Relaxed crystal structures

Ga4Sb3As (P3m1), relaxed in r2SCAN+rVV10:
{"group": "P3m1", "cell": {"a": 4.228, "c": 13.95}, "sites": [["Ga", "1b", "1/3", "2/3", 0], ["As", "1b", "1/3", "2/3", 0.1767], ["Ga", "1c", "2/3", "1/3", 0.2295], ["Sb", "1c", "2/3", "1/3", 0.4202], ["Ga", "1b", "1/3", "2/3", 0.4868], ["Sb", "1b", "1/3", "2/3", 0.6766], ["Ga", "1c", "2/3", "1/3", 0.7433], ["Sb", "1c", "2/3", "1/3", 0.9328]]}

Ga5AlSb5As (P3m1), relaxed in r2SCAN+rVV10:
{"group": "P3m1", "cell": {"a": 4.253, "c": 21.051}, "sites": [["Ga", "1b", "1/3", "2/3", 0], ["As", "1b", "1/3", "2/3", 0.1176], ["Al", "1c", "2/3", "1/3", 0.1512], ["Sb", "1c", "2/3", "1/3", 0.2783], ["Ga", "1b", "1/3", "2/3", 0.3224], ["Sb", "1b", "1/3", "2/3", 0.4481], ["Ga", "1c", "2/3", "1/3", 0.4915], ["Sb", "1c", "2/3", "1/3", 0.6173], ["Ga", "1b", "1/3", "2/3", 0.6607], ["Sb", "1b", "1/3", "2/3", 0.7866], ["Ga", "1c", "2/3", "1/3", 0.83], ["Sb", "1c", "2/3", "1/3", 0.9558]]}

Ga5AlSb5As (Pmm2), relaxed in r2SCAN+rVV10:
{"group": "Pmm2", "cell": {"a": 4.273, "b": 12.829, "c": 6.018}, "sites": [["Al", "1a", 0, 0, 0.016], ["As", "1c", 0.5, 0, 0.2373], ["Ga", "2h", 0.5, 0.1562, 0.4793], ["Sb", "2g", 0, 0.1607, 0.7367], ["Ga", "2g", 0, 0.3313, -0.021], ["Sb", "2h", 0.5, 0.3286, 0.234], ["Ga", "1d", 0.5, 0.5, 0.4788], ["Sb", "1b", 0, 0.5, 0.7324]]}
